Relaxed surfaces of NbIr3 (P63/mmc)

Miller indices refer to the conventional cell with roughly a = 5.5 Å, c = 4.4 Å. A slab's termination, or an adsorbate's site, needn't be the most stable one. Unless it was free, the lattice is the bulk crystal's, which may come from another functional.

A (0001) slab (12 Ir and 4 Nb atoms), relaxed in RPBE:
16
Lattice="5.6 0 0 -2.8 4.8497 0 0 0 21.523" pbc="T T F"
Ir 0 1.664 7.443
Ir -1.359 4.018 7.443
Ir 1.359 4.018 7.443
Nb 2.8 1.617 7.495
Ir 1.369 0.79 9.632
Ir 4.231 0.79 9.632
Nb 0 3.233 9.628
Ir 2.8 3.269 9.632
Ir 0 1.58 11.891
Nb 2.8 1.617 11.895
Ir -1.431 4.06 11.891
Ir 1.431 4.06 11.891
Nb 0 3.233 14.028
Ir 1.441 0.832 14.08
Ir 4.159 0.832 14.08
Ir 2.8 3.186 14.08

A (0001) slab with O added as an adsorbate (36 Ir, 12 Nb and 1 O atoms), relaxed in RPBE with the first 24 atoms held:
49
Lattice="0 9.6994 0 -8.4 4.8497 0 0 0 21.523" pbc="T T F"
Nb -2.8 1.617 6.245
Ir 0 1.664 6.193
Ir -6.959 4.018 6.193
Ir -4.241 4.018 6.193
Ir -1.359 4.018 6.193
Nb -5.6 6.466 6.245
Ir -2.8 6.514 6.193
Nb 0 6.466 6.245
Ir -7.041 8.867 6.193
Ir -4.159 8.867 6.193
Ir -1.441 8.867 6.193
Ir -5.6 11.363 6.193
Ir -1.369 0.79 8.382
Nb -5.6 3.233 8.378
Nb 0 3.233 8.378
Ir -2.8 3.269 8.382
Ir -7.031 5.64 8.382
Ir -4.169 5.64 8.382
Ir -1.431 5.64 8.382
Ir -5.6 8.119 8.382
Nb -2.8 8.083 8.378
Ir 0 8.119 8.382
Ir -6.969 10.49 8.382
Ir -4.231 10.49 8.382
Nb -2.798 1.618 10.632
Ir -0.003 1.591 10.647
Ir -4.17 4.053 10.641
Ir -1.442 4.066 10.611
Ir -2.795 6.434 10.641
Nb -5.591 6.461 10.637
Nb 0 6.463 10.632
Ir -6.979 8.907 10.647
Ir -1.376 8.91 10.645
Ir -5.604 11.286 10.645
Ir -7.026 4.073 10.659
Ir -4.241 8.898 10.659
Nb -5.602 3.24 12.78
Ir -2.792 3.187 12.826
Ir -4.178 5.645 12.825
Ir -1.356 5.674 12.826
Ir -0.007 8.044 12.82
Nb -2.807 8.081 12.78
Ir -4.17 10.534 12.82
Ir -1.472 10.513 12.818
Ir -7.041 10.568 12.818
Ir -6.962 5.645 12.852
Nb -8.373 8.067 12.903
Ir -5.57 8.056 12.852
O -7.058 7.308 14.207

A (0001) slab with O added as an adsorbate (36 Ir, 12 Nb and 1 O atoms), relaxed in RPBE with the first 24 atoms held:
49
Lattice="0 9.6994 0 -8.4 4.8497 0 0 0 21.523" pbc="T T F"
Nb -2.8 1.617 6.245
Ir 0 1.664 6.193
Ir -6.959 4.018 6.193
Ir -4.241 4.018 6.193
Ir -1.359 4.018 6.193
Nb -5.6 6.466 6.245
Ir -2.8 6.514 6.193
Nb 0 6.466 6.245
Ir -7.041 8.867 6.193
Ir -4.159 8.867 6.193
Ir -1.441 8.867 6.193
Ir -5.6 11.363 6.193
Ir -1.369 0.79 8.382
Nb -5.6 3.233 8.378
Nb 0 3.233 8.378
Ir -2.8 3.269 8.382
Ir -7.031 5.64 8.382
Ir -4.169 5.64 8.382
Ir -1.431 5.64 8.382
Ir -5.6 8.119 8.382
Nb -2.8 8.083 8.378
Ir 0 8.119 8.382
Ir -6.969 10.49 8.382
Ir -4.231 10.49 8.382
Nb -2.795 1.62 10.636
Ir -7.033 4.067 10.637
Ir -4.175 4.052 10.642
Ir -2.794 6.425 10.637
Nb -5.603 6.473 10.636
Ir -6.984 8.9 10.619
Ir -1.378 8.907 10.642
Nb -8.396 11.31 10.636
Ir 0 1.579 10.65
Ir -1.432 4.06 10.65
Ir -4.251 8.896 10.675
Ir -5.621 11.269 10.675
Ir -1.423 0.837 12.833
Ir -2.786 3.198 12.833
Nb -0.066 3.195 12.839
Ir -6.94 5.622 12.814
Ir -4.227 5.713 12.804
Ir -1.401 5.727 12.814
Nb -2.803 8.092 12.789
Ir -4.114 10.557 12.83
Ir -8.366 12.881 12.804
Nb -5.594 12.926 12.789
Ir -5.541 8.053 12.899
Ir -6.996 10.574 12.899
O -7.092 8.838 14.072

A (0001) slab with O added as an adsorbate (36 Ir, 12 Nb and 1 O atoms), relaxed in RPBE with the first 24 atoms held:
49
Lattice="0 9.6994 0 -8.4 4.8497 0 0 0 21.523" pbc="T T F"
Nb -2.8 1.617 6.245
Ir 0 1.664 6.193
Ir -6.959 4.018 6.193
Ir -4.241 4.018 6.193
Ir -1.359 4.018 6.193
Nb -5.6 6.466 6.245
Ir -2.8 6.514 6.193
Nb 0 6.466 6.245
Ir -7.041 8.867 6.193
Ir -4.159 8.867 6.193
Ir -1.441 8.867 6.193
Ir -5.6 11.363 6.193
Ir -1.369 0.79 8.382
Nb -5.6 3.233 8.378
Nb 0 3.233 8.378
Ir -2.8 3.269 8.382
Ir -7.031 5.64 8.382
Ir -4.169 5.64 8.382
Ir -1.431 5.64 8.382
Ir -5.6 8.119 8.382
Nb -2.8 8.083 8.378
Ir 0 8.119 8.382
Ir -6.969 10.49 8.382
Ir -4.231 10.49 8.382
Nb -2.796 1.619 10.627
Ir 0 1.6 10.621
Ir -1.415 4.05 10.621
Ir -7.032 4.064 10.644
Ir -4.164 4.058 10.644
Ir -2.796 6.427 10.644
Nb -5.604 6.469 10.627
Nb 0 6.462 10.627
Ir -6.985 8.9 10.621
Ir -4.236 8.908 10.644
Ir -1.368 8.914 10.644
Ir -5.604 11.276 10.644
Nb -5.6 3.233 12.78
Ir -2.82 3.198 12.815
Ir -6.96 5.658 12.815
Ir -4.234 5.678 12.816
Ir -1.379 5.693 12.815
Ir -5.58 8.048 12.815
Ir 0 8.043 12.816
Nb -2.8 8.083 12.78
Ir -7.02 10.543 12.815
Ir -4.166 10.527 12.816
Ir -1.44 10.508 12.815
Nb 0 3.233 13.222
O 0 3.233 14.96

A (0001) slab with CO added as an adsorbate (1 C, 36 Ir, 12 Nb and 1 O atoms), relaxed in RPBE with the first 24 atoms held:
50
Lattice="0 9.6994 0 -8.4 4.8497 0 0 0 21.523" pbc="T T F"
Nb -2.8 1.617 6.245
Ir 0 1.664 6.193
Ir -6.959 4.018 6.193
Ir -4.241 4.018 6.193
Ir -1.359 4.018 6.193
Nb -5.6 6.466 6.245
Ir -2.8 6.514 6.193
Nb 0 6.466 6.245
Ir -7.041 8.867 6.193
Ir -4.159 8.867 6.193
Ir -1.441 8.867 6.193
Ir -5.6 11.363 6.193
Ir -1.369 0.79 8.382
Nb -5.6 3.233 8.378
Nb 0 3.233 8.378
Ir -2.8 3.269 8.382
Ir -7.031 5.64 8.382
Ir -4.169 5.64 8.382
Ir -1.431 5.64 8.382
Ir -5.6 8.119 8.382
Nb -2.8 8.083 8.378
Ir 0 8.119 8.382
Ir -6.969 10.49 8.382
Ir -4.231 10.49 8.382
Ir -0.003 1.584 10.642
Ir -7.036 4.064 10.641
Ir -4.164 4.064 10.641
Ir -1.415 4.064 10.648
Ir -2.797 6.434 10.642
Nb -5.6 6.462 10.626
Ir -1.385 8.914 10.648
Nb -8.393 11.316 10.639
Nb -2.807 11.316 10.639
Ir -6.964 8.884 10.663
Ir -4.236 8.884 10.663
Ir -5.6 11.259 10.651
Ir -1.432 0.842 12.828
Ir -2.795 3.197 12.816
Nb -0.026 3.248 12.777
Ir -6.961 5.645 12.811
Ir -4.239 5.644 12.812
Ir -1.368 5.692 12.828
Ir -0.005 8.046 12.816
Nb -2.774 8.098 12.778
Ir -7.052 10.565 12.833
Ir -4.148 10.564 12.833
Nb -5.6 12.915 12.774
Ir -5.6 8.124 13.043
C -5.601 7.965 14.896
O -5.602 7.872 16.058

A (0001) slab with CO added as an adsorbate (1 C, 36 Ir, 12 Nb and 1 O atoms), relaxed in RPBE with the first 24 atoms held:
50
Lattice="0 9.6994 0 -8.4 4.8497 0 0 0 21.523" pbc="T T F"
Nb -2.8 1.617 6.245
Ir 0 1.664 6.193
Ir -6.959 4.018 6.193
Ir -4.241 4.018 6.193
Ir -1.359 4.018 6.193
Nb -5.6 6.466 6.245
Ir -2.8 6.514 6.193
Nb 0 6.466 6.245
Ir -7.041 8.867 6.193
Ir -4.159 8.867 6.193
Ir -1.441 8.867 6.193
Ir -5.6 11.363 6.193
Ir -1.369 0.79 8.382
Nb -5.6 3.233 8.378
Nb 0 3.233 8.378
Ir -2.8 3.269 8.382
Ir -7.031 5.64 8.382
Ir -4.169 5.64 8.382
Ir -1.431 5.64 8.382
Ir -5.6 8.119 8.382
Nb -2.8 8.083 8.378
Ir 0 8.119 8.382
Ir -6.969 10.49 8.382
Ir -4.231 10.49 8.382
Nb -2.799 1.616 10.643
Ir -0.006 1.586 10.641
Ir -7.038 4.064 10.647
Ir -4.169 4.051 10.641
Ir -1.429 4.051 10.642
Ir -2.8 6.419 10.648
Nb -5.6 6.466 10.638
Nb 0 6.466 10.638
Ir -6.959 8.914 10.648
Ir -4.223 8.912 10.642
Ir -1.376 8.911 10.64
Ir -5.593 11.284 10.641
Nb -5.646 3.26 12.771
Ir -6.964 5.687 12.827
Ir -4.244 5.673 12.826
Ir -1.356 5.674 12.826
Ir -5.592 8.036 12.826
Nb -2.799 8.028 12.771
Ir -0.007 8.037 12.827
Nb -8.352 8.109 12.771
Ir -7.035 10.538 12.826
Ir -1.402 0.809 12.869
Ir -2.801 3.229 12.871
Ir -4.197 10.51 12.871
C -2.804 1.619 14.257
O -2.792 1.612 15.462
